Relaxed surfaces of Hf2Te3 (P63/mmc)

Miller indices refer to the conventional cell with roughly a = 4.0 Å, c = 20.2 Å. A slab's termination, or an adsorbate's site, needn't be the most stable one. Unless it was free, the lattice is the bulk crystal's, which may come from another functional.

A (0001) slab (4 Hf and 6 Te atoms), relaxed in r2SCAN+rVV10:
10
Lattice="4.1442 0 0 -2.0721 3.589 0 0 0 31.2016" pbc="T T F"
Te 0 2.393 7.494
Hf 0 0 9.111
Te 2.072 1.196 10.738
Hf 0 0 12.362
Te 0 2.393 13.979
Te 2.072 1.196 17.223
Hf 0 0 18.84
Te 0 2.393 20.464
Hf 0 0 22.091
Te 2.072 1.196 23.707
